Relaxed point defects in In2SeS (R3m)

Each is one defect in a periodic cell, named by the atoms that it adds and removes. Nearby atoms may have rearranged, and its site needn't be the most stable one. Unless it was free, the lattice is the bulk crystal's, which may come from another functional.

One interstitial Se atom (In24S12Se13, charge +3, atomic moments summing to 0.6 μB), relaxed in r2SCAN+rVV10:
49
Lattice="-7.8901 2.2777 -8.2714 -1.9725 -7.9719 -8.2714 -9.8627 1.1388 8.2714" pbc="T T T"
In -9.839 -5.67 -13.779
Se -11.838 -4.47 -12.557
Se -7.974 -4.56 -12.361
S -6.15 -3.627 -9.806
S -9.816 -3.464 -9.353
S -3.875 -7.031 -9.306
S -13.779 -3.476 -9.26
S -7.827 -0.052 -9.315
In -13.786 -1.156 -8.266
In -19.555 -4.582 -8.233
In -15.745 -4.597 -8.155
In -11.781 -4.563 -8.181
In -7.863 -4.613 -8.175
In -9.819 -1.211 -8.248
Se -4.626 -2.14 -6.685
In -9.748 -1.241 -5.489
In -13.879 -1.042 -5.491
In -11.66 -4.668 -5.427
In -15.926 -4.643 -5.365
In -7.848 -4.513 -5.361
In -17.776 -1.171 -5.419
In -4.06 -4.256 -4.915
In -5.833 -1.157 -4.562
Se -13.747 -3.42 -4.305
Se -11.781 -0.02 -4.225
Se -7.901 -6.816 -4.103
Se -1.868 -3.263 -4.11
Se -15.797 -0.016 -4.098
Se -8.001 0.092 -4.071
Se -9.855 -3.401 -4.041
Se -3.794 0.173 -3.754
Se -6.14 -3.538 -3.58
In -13.76 -3.526 -1.638
In -11.735 0.034 -1.52
S -13.837 1.334 -1.429
S -9.636 1.247 -1.224
S -9.768 -5.696 -1.122
S -7.891 -2.26 -1.056
S -3.907 -2.329 -1.07
S -5.948 1.082 -1.021
In -15.626 -0.213 -0.655
S -11.968 -2.223 -0.507
In -3.976 -0.057 0.049
In -9.762 -3.49 0.083
In -7.908 -0.035 0.147
In -11.944 0.155 2.75
In -4.001 0.095 2.803
In -7.936 0.025 2.914
Se -9.876 1.135 4.232

One interstitial Se atom (In24S12Se13, charge -3, atomic moments summing to 0.6 μB), relaxed in r2SCAN+rVV10:
49
Lattice="-7.8901 2.2777 -8.2714 -1.9725 -7.9719 -8.2714 -9.8627 1.1388 8.2714" pbc="T T T"
In -9.775 -5.689 -13.799
Se -7.75 -4.552 -12.59
Se -11.657 -4.54 -12.383
S -3.774 -6.745 -9.473
S -13.718 -3.459 -9.537
S -9.805 -3.417 -9.354
S -5.881 -3.45 -9.397
S -7.727 -0.045 -9.347
In -15.684 -4.575 -8.397
In -7.854 -4.579 -8.267
In -11.828 -4.532 -8.283
In -9.874 -1.076 -8.326
In -14.707 -1.564 -7.913
In -17.534 -1.167 -5.686
In -15.627 -4.538 -5.621
In -11.635 2.278 -5.6
In -11.821 -4.598 -5.493
In -7.8 -4.588 -5.497
In -3.818 -4.591 -5.468
In -5.773 -1.183 -5.514
In -9.841 -1.11 -5.539
In -13.509 -1.231 -5.267
Se -7.78 -6.893 -4.279
Se -1.776 -3.459 -4.296
Se -9.814 -3.429 -4.262
Se -7.767 -0.029 -4.275
Se -3.835 0.012 -4.257
Se -5.825 -3.446 -4.182
Se -15.692 -0.067 -4.167
Se -13.765 -3.628 -4.018
Se -11.568 0.115 -4.015
Se -3.466 -2.11 -1.68
S -8.122 -2.242 -1.422
S -9.827 -5.739 -1.196
S -11.95 -2.195 -1.209
S -13.724 1.081 -1.211
S -9.785 1.192 -1.176
S -5.861 1.193 -1.188
In -9.955 -3.391 -0.176
In -7.783 -0.125 -0.087
In -3.85 -0.075 -0.143
In -13.776 -3.435 0.023
In -15.641 -0.037 -0.007
In -11.717 0.044 -0.043
In -17.71 3.399 -0.036
S -5.657 -1.652 1.071
In -7.778 -0.114 2.68
In -11.694 -0.005 2.758
Se -9.738 1.094 4.092

One interstitial S atom (In24S13Se12, charge +2), relaxed in r2SCAN+rVV10:
49
Lattice="-7.8901 2.2777 -8.2714 -1.9725 -7.9719 -8.2714 -9.8627 1.1388 8.2714" pbc="T T T"
In -9.802 -5.68 -13.876
Se -11.821 -4.556 -12.604
Se -7.962 -4.584 -12.421
S -6.196 -3.572 -9.911
S -9.876 -3.445 -9.379
S -3.968 -6.829 -9.288
S -13.78 -3.421 -9.305
S -7.876 -0.017 -9.325
In -7.903 -4.586 -8.251
In -11.815 -4.589 -8.205
In -15.774 -4.504 -8.204
In -9.89 -1.189 -8.245
In -13.772 -1.131 -8.202
S -4.706 -2.665 -6.909
In -9.899 -1.177 -5.486
In -11.907 2.241 -5.479
In -11.792 -4.588 -5.422
In -7.877 -4.564 -5.439
In -15.806 -4.522 -5.421
In -17.746 -1.172 -5.44
In -13.74 -1.102 -5.42
In -4.044 -4.345 -4.911
In -5.763 -1.327 -4.885
Se -7.871 0.011 -4.293
Se -15.766 0.019 -4.166
Se -7.88 -6.835 -4.122
Se -13.779 -3.41 -4.14
Se -9.844 -3.409 -4.137
Se -1.861 -3.326 -4.075
Se -11.776 0.021 -4.097
Se -3.796 0.069 -4.04
Se -6.151 -3.562 -3.664
S -9.788 -5.647 -1.179
S -11.695 -2.172 -1.17
S -13.663 1.226 -1.168
S -9.817 1.17 -1.164
S -3.933 -2.285 -1.131
S -5.951 1.121 -1.129
S -7.871 -2.255 -1.03
In -13.871 -3.239 -0.828
In -15.648 -0.155 -0.755
In -11.725 -6.782 -0.058
In -4.027 -0.036 0.035
In -9.821 -3.43 0.055
In -7.912 0.036 0.056
In -11.749 0.065 0.062
In -11.738 0.07 2.822
In -7.902 0.06 2.84
Se -9.818 1.165 4.241

One interstitial S atom (In24S13Se12, charge -2), relaxed in r2SCAN+rVV10:
49
Lattice="-7.8901 2.2777 -8.2714 -1.9725 -7.9719 -8.2714 -9.8627 1.1388 8.2714" pbc="T T T"
In -9.925 -5.741 -13.716
Se -7.921 -4.563 -12.479
Se -11.836 -4.625 -12.299
S -3.939 -6.909 -9.514
S -5.984 -3.443 -9.474
S -7.955 0.035 -9.511
S -13.802 -3.417 -9.357
S -9.89 -3.408 -9.344
In -3.958 -4.579 -8.294
In -7.874 -4.542 -8.26
In -9.814 -1.109 -8.258
In -7.943 2.24 -8.261
In -15.784 -4.582 -8.246
In -11.841 -4.605 -8.237
In -13.807 -1.14 -8.249
In -15.795 -4.594 -5.467
In -3.943 -4.628 -5.474
In -7.855 -4.541 -5.48
In -13.808 -1.146 -5.476
In -9.809 -1.113 -5.459
In -5.959 -1.12 -5.474
In -11.778 2.303 -5.465
In -11.831 -4.61 -5.444
Se -7.874 -6.836 -4.194
Se -13.812 -3.422 -4.176
Se -9.853 -3.412 -4.19
Se -15.781 -0.008 -4.181
Se -11.84 -0.007 -4.188
Se -5.941 -3.44 -4.12
Se -1.964 -3.435 -4.096
Se -3.968 0.032 -4.104
Se -7.933 0.011 -4.031
S -11.788 -2.305 -1.21
S -13.797 1.211 -1.197
S -9.79 1.175 -1.216
S -9.881 -5.696 -1.051
S -7.893 -2.276 -1.083
S -3.949 -2.278 -1.084
S -5.921 1.123 -1.073
In -9.906 -3.393 0.027
In -15.788 0.023 -0.014
In -11.807 0.01 0.006
In -7.929 0.015 0.035
In -3.892 0.029 0.009
S -13.776 -1.14 1.372
In -9.916 -3.391 2.807
In -11.782 0.04 2.837
In -7.925 0.023 2.824
Se -9.773 1.181 4.266

One interstitial S atom (In24S13Se12, charge -4), relaxed in r2SCAN+rVV10:
49
Lattice="-7.8901 2.2777 -8.2714 -1.9725 -7.9719 -8.2714 -9.8627 1.1388 8.2714" pbc="T T T"
In -9.948 -5.498 -13.981
Se -7.975 -4.547 -12.517
Se -11.84 -4.795 -12.221
S -6.215 -3.399 -9.734
S -7.841 -0.193 -9.552
S -3.816 -6.808 -9.481
S -10.124 -3.32 -9.51
S -13.86 -3.619 -9.297
In -7.892 2.024 -8.458
In -7.993 -4.508 -8.418
In -5.846 -1.409 -8.338
In -15.854 -4.696 -8.24
In -11.831 -4.567 -8.168
In -9.757 -1.18 -8.214
S -5.104 -4.424 -6.617
In -13.869 -1.074 -5.867
In -7.825 -3.997 -5.631
In -15.895 -4.665 -5.479
In -6.282 -1.487 -5.539
In -17.717 -1.102 -5.489
In -11.847 -4.464 -5.409
In -9.889 -1.058 -5.432
Se -12.004 0.105 -4.399
Se -7.876 -6.449 -4.318
In -4.163 -4.536 -4.346
Se -13.944 -3.302 -4.347
Se -4.148 -0.142 -4.266
Se -15.671 0.099 -4.278
Se -7.938 0.169 -4.245
Se -1.859 -3.343 -4.087
Se -9.996 -3.288 -4.047
Se -6.061 -3.272 -3.251
S -13.767 1.095 -1.209
S -5.909 1.061 -1.226
S -9.844 -5.71 -1.107
S -8.07 -2.103 -1.089
S -11.92 -2.293 -1.027
S -3.7 -2.094 -0.999
S -9.859 1.144 -1.035
In -5.881 -3.351 -0.472
In -9.892 -3.401 0.021
In -11.858 -0.033 0.007
In -3.834 0.229 -0.027
In -7.841 0.098 0.07
In -12.815 -4.099 0.748
In -3.969 0.26 2.728
In -11.933 0.016 2.786
In -7.84 0.175 2.828
Se -9.931 1.18 4.098

One interstitial S atom (In24S13Se12, charge -1, atomic moments summing to 0.5 μB), relaxed in r2SCAN+rVV10:
49
Lattice="-7.8901 2.2777 -8.2714 -1.9725 -7.9719 -8.2714 -9.8627 1.1388 8.2714" pbc="T T T"
In -9.885 -5.727 -13.75
Se -7.92 -4.56 -12.474
Se -11.812 -4.632 -12.346
S -5.958 -3.56 -9.596
S -7.965 0.041 -9.521
S -3.913 -6.892 -9.435
S -9.862 -3.421 -9.383
S -13.794 -3.435 -9.328
In -15.787 -4.603 -8.251
In -7.854 -4.53 -8.268
In -13.806 -1.143 -8.251
In -9.823 -1.148 -8.263
In -7.886 2.255 -8.261
In -11.808 -4.603 -8.247
In -4.011 -4.59 -8.246
S -4.332 -2.038 -6.901
In -15.801 -4.607 -5.464
In -11.801 -4.593 -5.46
In -4.005 -4.641 -5.457
In -7.843 -4.521 -5.479
In -17.78 -1.126 -5.476
In -13.801 -1.148 -5.477
In -9.821 -1.146 -5.479
In -11.788 2.266 -5.453
In -5.882 -1.17 -5.143
Se -7.87 -6.828 -4.206
Se -13.795 -3.431 -4.204
Se -9.841 -3.413 -4.17
Se -2.009 -3.398 -4.224
Se -15.782 -0.013 -4.17
Se -11.822 -0.035 -4.176
Se -7.947 0.024 -4.057
Se -5.941 -3.54 -3.982
Se -3.873 0.088 -3.972
S -13.71 1.252 -1.329
S -9.8 1.143 -1.174
S -9.858 -5.687 -1.085
S -11.861 -2.26 -1.051
S -7.89 -2.275 -1.101
S -3.937 -2.291 -1.088
S -5.916 1.116 -1.047
In -15.746 -0.017 -0.365
In -9.879 -3.399 0.022
In -7.912 -0.003 0.046
In -3.891 0 0.028
In -11.846 0.08 0.033
In -7.906 0.012 2.826
In -11.803 0.109 2.829
Se -9.786 1.171 4.222

In in place of one Se atom (In25S12Se11, charge +1), relaxed in r2SCAN+rVV10:
48
Lattice="-7.8901 2.2777 -8.2714 -1.9725 -7.9719 -8.2714 -9.8627 1.1388 8.2714" pbc="T T T"
In -9.772 -5.57 -14.179
Se -11.635 -4.543 -12.547
In -8.612 -5.117 -11.18
S -4.009 -6.801 -9.52
S -7.888 -0.05 -9.502
S -6.035 -3.486 -9.395
S -13.724 -3.385 -9.443
S -9.8 -3.429 -9.164
In -15.766 -4.538 -8.431
In -11.875 -4.578 -8.177
In -9.844 -1.046 -8.219
In -7.82 -4.494 -7.893
In -16.031 -4.312 -5.652
In -17.677 -1.529 -5.628
In -5.878 -1.139 -5.55
In -3.944 -4.507 -5.528
In -13.774 -1.115 -5.488
In -11.882 -4.549 -5.397
In -9.828 -1.055 -5.432
In -11.748 2.253 -5.414
In -7.861 -4.525 -5.156
Se -1.837 -3.545 -4.314
Se -7.768 0.239 -4.323
Se -3.985 0.178 -4.32
Se -13.951 -3.415 -4.237
Se -15.863 -0.171 -4.202
Se -7.848 -6.915 -4.103
Se -9.915 -3.323 -4.091
Se -5.805 -3.328 -4.074
Se -11.822 -0.004 -4.103
S -9.77 -5.628 -1.414
S -11.889 -2.262 -1.189
S -7.832 -2.214 -1.194
S -3.896 -2.248 -1.161
S -13.813 1.099 -1.201
S -9.838 1.153 -1.104
S -5.911 1.161 -0.766
In -11.758 -6.773 -0.44
In -9.842 -3.397 -0.136
In -15.781 -0.023 -0.069
In -13.834 -3.416 -0.049
In -5.881 -3.383 -0.019
In -11.849 -0.007 -0.022
In -7.974 -0.064 0.13
In -3.816 -0.054 0.08
In -11.817 0.001 2.778
In -7.923 -0.089 2.906
Se -9.888 1.125 4.163

In in place of one Se atom (In25S12Se11, charge +3), relaxed in r2SCAN+rVV10:
48
Lattice="-7.8901 2.2777 -8.2714 -1.9725 -7.9719 -8.2714 -9.8627 1.1388 8.2714" pbc="T T T"
In -9.94 -5.711 -13.908
Se -11.769 -4.552 -12.445
In -7.962 -4.562 -11.25
S -3.958 -6.822 -9.446
S -13.765 -3.396 -9.44
S -7.893 0.001 -9.428
S -7.905 -6.668 -9.32
S -9.739 -3.492 -9.299
S -6.081 -3.499 -9.35
In -15.781 -4.556 -8.476
In -11.855 -4.591 -8.253
In -3.969 -4.578 -8.278
In -9.854 -1.107 -8.259
In -5.949 -1.139 -8.279
In -7.886 -4.552 -7.841
In -15.648 -4.627 -5.659
In -3.99 -4.54 -5.476
In -5.917 -1.172 -5.482
In -13.804 -1.14 -5.496
In -11.835 2.274 -5.451
In -11.828 -4.545 -5.442
In -9.869 -1.122 -5.449
In -7.888 -4.555 -5.093
Se -1.945 -3.491 -4.179
Se -13.885 -3.422 -4.169
Se -15.851 -0.084 -4.203
Se -11.85 -0.001 -4.158
Se -7.841 0.083 -4.192
Se -3.973 0.054 -4.186
Se -9.939 -3.348 -4.051
Se -7.88 -6.933 -4.041
Se -5.841 -3.358 -4.028
S -9.843 -5.689 -1.301
S -11.895 -2.267 -1.15
S -13.832 1.081 -1.158
S -3.927 -2.256 -1.141
S -7.884 -2.234 -1.147
S -9.889 1.134 -1.134
In -11.791 -6.794 -0.184
In -9.878 -3.436 -0.185
In -5.902 -3.395 -0.01
In -11.854 -0.01 0.023
In -7.931 0.026 0.016
In -3.918 0.006 0.006
In -9.887 -3.392 2.645
In -11.815 -0.011 2.819
In -7.879 0.001 2.824
Se -9.858 1.138 4.121

In in place of one Se atom (In25S12Se11, charge -1), relaxed in r2SCAN+rVV10:
48
Lattice="-7.8901 2.2777 -8.2714 -1.9725 -7.9719 -8.2714 -9.8627 1.1388 8.2714" pbc="T T T"
In -9.794 -5.221 -13.801
Se -11.949 -4.476 -12.393
In -7.884 -5.034 -11.362
S -4.033 -6.793 -9.481
S -7.922 -0.026 -9.506
S -13.747 -3.38 -9.45
S -9.781 -3.468 -9.313
S -6.024 -3.488 -9.311
In -15.765 -4.586 -8.345
In -11.847 -4.578 -8.271
In -9.831 -1.115 -8.272
In -3.958 -4.587 -8.239
In -7.902 -4.538 -7.932
In -15.835 -4.159 -5.569
In -17.72 -1.758 -5.61
In -11.745 -4.566 -5.484
In -13.775 -1.12 -5.482
In -9.783 -1.041 -5.47
In -5.929 -1.005 -5.549
In -3.944 -4.497 -5.441
In -11.837 2.29 -5.444
In -7.846 -4.529 -5.182
Se -1.836 -3.521 -4.267
Se -3.978 0.229 -4.323
Se -7.827 0.298 -4.299
Se -13.687 -3.41 -4.221
Se -15.879 -0.231 -4.194
Se -11.805 0.014 -4.162
Se -7.962 -6.921 -4.135
Se -9.86 -3.313 -4.102
Se -5.842 -3.234 -4.118
S -9.873 -5.732 -1.251
S -7.865 -2.262 -1.203
S -13.833 1.076 -1.228
S -11.906 -2.277 -1.144
S -3.915 -2.258 -1.14
S -9.889 1.101 -1.099
S -5.995 1.118 -0.79
In -9.866 -3.451 -0.073
In -15.82 0.023 -0.064
In -5.911 -3.395 -0.014
In -11.907 -0.02 0.012
In -8.028 -0.125 0.137
In -3.867 -0.029 0.063
In -11.86 -0.016 2.808
In -8.006 -0.168 2.916
Se -9.912 1.144 4.136
In -9.903 1.14 8.219

In in place of one Se atom (In25S12Se11, charge -3), loosely relaxed in r2SCAN+rVV10:
48
Lattice="-7.8901 2.2777 -8.2714 -1.9725 -7.9719 -8.2714 -9.8627 1.1388 8.2714" pbc="T T T"
In -9.471 -5.494 -13.662
Se -11.832 -4.604 -12.433
In -7.815 -4.558 -11.511
S -13.748 -3.365 -9.504
S -7.878 -0.035 -9.48
S -3.987 -6.783 -9.436
S -9.852 -3.407 -9.313
S -5.944 -3.445 -9.253
In -15.741 -4.558 -8.268
In -11.891 -4.555 -8.283
In -9.824 -1.07 -8.261
In -3.889 -4.571 -8.206
In -7.906 2.269 -8.199
In -7.921 -4.548 -8.083
In -11.865 -4.558 -5.501
In -16.151 -4.396 -5.488
In -13.851 -1.174 -5.517
In -9.819 -1.134 -5.482
In -11.809 2.297 -5.453
In -3.852 -4.606 -5.409
In -17.772 -1.518 -5.387
In -5.917 -1.081 -5.448
In -7.894 -4.551 -5.324
Se -13.855 -3.462 -4.282
Se -7.936 -6.873 -4.162
Se -5.867 -3.401 -4.181
Se -15.777 -0.016 -4.208
Se -11.851 -0.029 -4.237
Se -7.916 0.014 -4.187
Se -3.912 0.019 -4.218
Se -9.912 -3.417 -4.142
Se -1.948 -3.379 -4.14
S -11.918 -2.26 -1.214
S -7.831 -2.276 -1.247
S -13.846 1.091 -1.219
S -9.882 -5.632 -1.097
S -3.925 -2.23 -1.109
S -9.898 1.118 -1.125
S -5.96 1.16 -0.998
In -5.919 -3.411 -0.034
In -7.956 -0.097 0.01
In -11.91 -0.03 -0.031
In -3.903 0.033 0.042
In -15.785 0.055 0.027
In -9.869 -3.3 0.079
In -7.935 -0.065 2.782
In -11.873 -0.042 2.756
Se -9.892 1.126 4.051

In in place of one Se atom (In25S12Se11, charge +2, atomic moments summing to 0.6 μB), relaxed in r2SCAN+rVV10:
48
Lattice="-7.8901 2.2777 -8.2714 -1.9725 -7.9719 -8.2714 -9.8627 1.1388 8.2714" pbc="T T T"
In -9.665 -5.498 -13.948
Se -11.689 -4.565 -12.472
In -7.882 -4.624 -11.151
S -3.989 -6.806 -9.454
S -7.886 -0.029 -9.461
S -13.75 -3.393 -9.448
S -6.055 -3.492 -9.251
S -7.911 -6.719 -9.192
S -9.757 -3.468 -9.236
In -15.805 -4.542 -8.538
In -11.859 -4.59 -8.235
In -3.951 -4.588 -8.232
In -9.836 -1.082 -8.228
In -5.95 -1.122 -8.248
In -7.902 -4.545 -7.801
In -15.813 -4.555 -5.72
In -17.837 -1.381 -5.692
In -13.817 -1.136 -5.51
In -5.93 -1.147 -5.459
In -11.86 -4.542 -5.435
In -3.985 -4.545 -5.442
In -9.822 -1.04 -5.424
In -11.778 2.275 -5.42
In -7.913 -4.563 -5.065
Se -15.933 -0.198 -4.255
Se -1.902 -3.513 -4.232
Se -13.954 -3.435 -4.231
Se -3.975 0.101 -4.229
Se -7.797 0.215 -4.227
Se -7.892 -6.962 -4.061
Se -9.958 -3.313 -4.067
Se -11.866 -0.009 -4.148
Se -5.854 -3.354 -4.025
S -9.862 -5.676 -1.373
S -11.93 -2.26 -1.168
S -7.862 -2.222 -1.196
S -13.842 1.072 -1.17
S -3.904 -2.244 -1.133
S -9.883 1.13 -1.118
In -11.809 -6.809 -0.216
In -9.876 -3.414 -0.228
In -5.896 -3.384 -0.028
In -11.864 -0.012 0.012
In -7.955 -0.019 0.058
In -3.891 -0.003 0.056
In -11.824 -0.016 2.804
In -7.922 -0.085 2.855
Se -9.873 1.134 4.124

In in place of one Se atom (In25S12Se11, charge -2, atomic moments summing to 0.6 μB), loosely relaxed in r2SCAN+rVV10:
48
Lattice="-7.8901 2.2777 -8.2714 -1.9725 -7.9719 -8.2714 -9.8627 1.1388 8.2714" pbc="T T T"
In -9.657 -5.359 -13.735
Se -11.9 -4.536 -12.42
In -7.862 -4.795 -11.473
S -4.015 -6.786 -9.458
S -13.75 -3.369 -9.47
S -7.9 -0.026 -9.491
S -5.972 -3.453 -9.292
S -9.82 -3.431 -9.315
In -15.753 -4.564 -8.303
In -11.864 -4.563 -8.279
In -9.832 -1.089 -8.262
In -3.927 -4.573 -8.225
In -7.905 -4.539 -8.03
In -11.8 -4.579 -5.496
In -15.986 -4.262 -5.519
In -17.752 -1.633 -5.484
In -13.811 -1.151 -5.501
In -9.812 -1.099 -5.47
In -5.922 -1.034 -5.503
In -3.92 -4.544 -5.427
In -11.828 2.282 -5.45
In -7.869 -4.544 -5.273
Se -13.757 -3.44 -4.255
Se -7.883 0.143 -4.251
Se -3.934 0.114 -4.278
Se -1.9 -3.458 -4.197
Se -15.825 -0.129 -4.192
Se -11.836 -0.011 -4.193
Se -7.939 -6.893 -4.143
Se -9.885 -3.38 -4.126
Se -5.869 -3.31 -4.149
S -9.875 -5.686 -1.178
S -11.903 -2.27 -1.173
S -7.856 -2.267 -1.211
S -13.826 1.095 -1.21
S -3.918 -2.238 -1.131
S -9.879 1.112 -1.107
S -5.979 1.139 -0.908
In -9.867 -3.389 0.01
In -5.91 -3.395 -0.025
In -15.797 0.043 -0.021
In -11.89 -0.024 -0.004
In -0.031 -0.002 0.002
In -7.977 -0.104 0.091
In -3.891 0.004 0.052
In -11.862 -0.041 2.786
In -7.963 -0.117 2.869
Se -9.904 1.126 4.104

In in place of one S atom (In25S11Se12, charge +1), relaxed in r2SCAN+rVV10:
48
Lattice="-7.8901 2.2777 -8.2714 -1.9725 -7.9719 -8.2714 -9.8627 1.1388 8.2714" pbc="T T T"
In -9.856 -5.665 -13.908
Se -11.791 -4.575 -12.438
Se -7.924 -4.649 -12.422
S -4.185 -6.79 -9.395
S -9.818 -3.427 -9.396
S -5.858 -3.351 -9.394
S -13.641 -3.332 -9.446
S -7.97 -0.081 -9.336
In -11.791 -4.571 -8.297
In -7.824 -4.518 -8.291
In -15.735 -4.186 -8.285
In -3.928 -4.552 -8.244
In -9.882 -1.222 -8.179
In -13.729 -1.101 -8.249
In -15.748 -4.557 -5.475
In -11.902 -4.572 -5.515
In -3.977 -4.561 -5.451
In -7.845 -4.546 -5.486
In -5.917 -1.147 -5.465
In -13.803 -1.161 -5.438
In -9.886 -1.149 -5.356
In -17.726 -1.19 -5.315
In -11.838 2.242 -5.34
Se -1.991 -3.425 -4.151
Se -7.891 0.05 -4.21
Se -3.939 -0.012 -4.169
Se -8.007 -6.796 -4.09
Se -9.885 -3.568 -4.09
Se -13.791 -3.428 -4.106
Se -5.93 -3.406 -4.111
Se -15.746 0.01 -4.095
Se -11.863 -0.037 -4.048
In -10.011 -5.717 -2.104
S -9.875 1.136 -1.159
S -7.795 -2.218 -1.135
S -5.934 1.172 -1.121
S -13.842 1.335 -1.072
S -11.675 -2.439 -1.018
S -3.877 -2.228 -1.042
In -11.95 -6.778 -0.242
In -11.86 -0.005 -0.084
In -7.896 0.045 -0.023
In -15.759 0.068 0.018
In -9.566 -3.489 0.144
In -4.048 0.023 0.112
In -11.932 -0.071 2.719
In -7.913 -0.058 2.758
Se -9.917 1.089 4.024

In in place of one S atom (In25S11Se12, charge +3), relaxed in r2SCAN+rVV10:
48
Lattice="-7.8901 2.2777 -8.2714 -1.9725 -7.9719 -8.2714 -9.8627 1.1388 8.2714" pbc="T T T"
In -9.825 -5.651 -13.522
Se -11.866 -4.525 -12.367
Se -7.866 -4.542 -12.248
S -9.864 -3.396 -9.461
S -3.926 -6.828 -9.354
S -13.879 -3.425 -9.429
S -5.881 -3.371 -9.429
S -7.888 0.072 -9.321
In -11.832 -4.561 -8.383
In -7.868 -4.537 -8.369
In -9.886 -1.166 -8.274
In -3.968 -4.537 -8.225
In -5.908 -1.131 -8.229
In -15.597 -4.659 -8.068
In -8.04 2.237 -8.054
In -11.887 -4.542 -5.601
In -7.821 -4.514 -5.592
In -13.799 -1.134 -5.48
In -9.869 -1.074 -5.458
In -11.777 2.244 -5.451
In -3.971 -4.535 -5.437
In -5.904 -1.156 -5.439
In -15.787 -4.551 -5.261
In -17.74 -1.168 -5.301
Se -7.954 -6.787 -4.22
Se -9.87 -3.49 -4.238
Se -13.744 -3.404 -4.138
Se -5.951 -3.425 -4.12
Se -1.981 -3.401 -4.123
Se -15.75 0.041 -4.15
Se -11.845 -0.007 -4.124
Se -7.886 -0.024 -4.121
Se -3.94 -0.034 -4.083
In -9.835 -5.638 -2.368
S -7.948 -2.335 -1.153
S -9.874 1.129 -1.202
S -5.903 1.137 -1.184
S -11.808 -2.305 -1.071
S -3.957 -2.276 -1.109
S -13.818 1.178 -1.117
In -7.891 0.003 -0.1
In -5.94 -3.423 -0.002
In -11.804 0.023 -0.011
In -3.979 0.002 0.003
In -9.861 -3.333 0.154
In -7.886 -0.045 2.68
In -11.894 -0.024 2.807
Se -9.798 1.171 4.059

In in place of one S atom (In25S11Se12, charge -1), loosely relaxed in r2SCAN+rVV10:
48
Lattice="-7.8901 2.2777 -8.2714 -1.9725 -7.9719 -8.2714 -9.8627 1.1388 8.2714" pbc="T T T"
In -9.911 -5.73 -13.953
Se -7.901 -4.57 -12.661
Se -11.783 -4.577 -12.429
S -4.151 -6.825 -9.392
S -13.607 -3.376 -9.377
S -5.916 -3.427 -9.353
S -7.979 -0.218 -9.391
S -9.841 -3.473 -9.343
In -15.689 -4.587 -8.427
In -3.93 -4.575 -8.25
In -11.786 -4.572 -8.169
In -7.859 -4.532 -8.208
In -9.902 -1.226 -8.172
In -13.807 -1.135 -8.216
In -5.903 -1.14 -8.249
In -15.705 -4.605 -5.598
In -3.927 -4.569 -5.454
In -5.902 -1.128 -5.451
In -11.854 -4.539 -5.391
In -7.86 -4.543 -5.422
In -13.819 -1.149 -5.419
In -9.857 -1.134 -5.391
In -11.835 2.285 -5.389
Se -7.876 0.039 -4.167
Se -1.943 -3.474 -4.131
Se -13.836 -3.424 -4.102
Se -9.843 -3.448 -4.067
Se -5.888 -3.409 -4.12
Se -15.821 -0.032 -4.138
Se -11.845 -0.001 -4.101
Se -3.977 0.024 -4.089
Se -7.921 -6.797 -4.04
In -9.847 -5.681 -1.529
S -11.945 -2.147 -1.124
S -7.747 -2.078 -1.098
S -13.752 1.007 -1.121
S -5.96 1.203 -1.081
S -3.926 -2.269 -1.03
S -9.884 1.136 -1.019
In -9.834 -3.295 -0.22
In -11.85 0.005 0.147
In -4.039 0.016 0.087
In -7.877 0.091 0.118
In -9.862 -3.375 2.624
In -11.874 -0.021 2.928
In -7.892 -0.009 2.891
Se -9.855 1.157 4.214
In -9.945 1.054 8.026

In in place of one S atom (In25S11Se12, charge -3), relaxed in r2SCAN+rVV10:
48
Lattice="-7.8901 2.2777 -8.2714 -1.9725 -7.9719 -8.2714 -9.8627 1.1388 8.2714" pbc="T T T"
In -9.916 -5.778 -13.889
Se -7.907 -4.539 -12.586
Se -11.815 -4.577 -12.397
S -3.999 -6.84 -9.375
S -7.891 -0.111 -9.424
S -13.733 -3.39 -9.316
S -9.872 -3.424 -9.299
S -5.916 -3.436 -9.307
In -16 -4.438 -8.357
In -9.843 -1.076 -8.252
In -3.902 -4.595 -8.247
In -11.856 -4.544 -8.172
In -7.892 -4.544 -8.219
In -13.827 -1.157 -8.168
In -5.919 -1.126 -8.226
In -15.694 -4.575 -5.537
In -9.813 -1.038 -5.492
In -11.762 2.259 -5.505
In -7.869 -4.567 -5.448
In -3.903 -4.584 -5.443
In -11.88 -4.523 -5.398
In -13.8 -1.152 -5.377
In -5.938 -1.118 -5.423
Se -7.84 -6.864 -4.156
Se -9.832 -3.36 -4.18
Se -5.907 -3.434 -4.148
Se -15.757 -0.014 -4.055
Se -11.796 0.021 -4.133
Se -7.88 -0.006 -4.059
Se -4.005 0.001 -4.06
Se -13.795 -3.4 -4.018
Se -2.018 -3.425 -4.045
In -9.811 -5.647 -2.088
S -3.987 -2.301 -1.08
S -11.914 -2.232 -1.142
S -5.97 1.177 -1.067
S -7.833 -2.203 -1.007
S -13.776 1.07 -1.029
S -9.895 1.129 -0.974
In -11.555 -6.736 -0.17
In -9.891 -3.651 -0.103
In -3.942 0.003 -0.004
In -11.879 -0.081 0.116
In -7.889 0.009 0.112
In -9.886 -3.296 2.716
In -11.925 -0.024 2.884
In -7.899 -0.045 2.883
Se -9.909 1.139 4.145
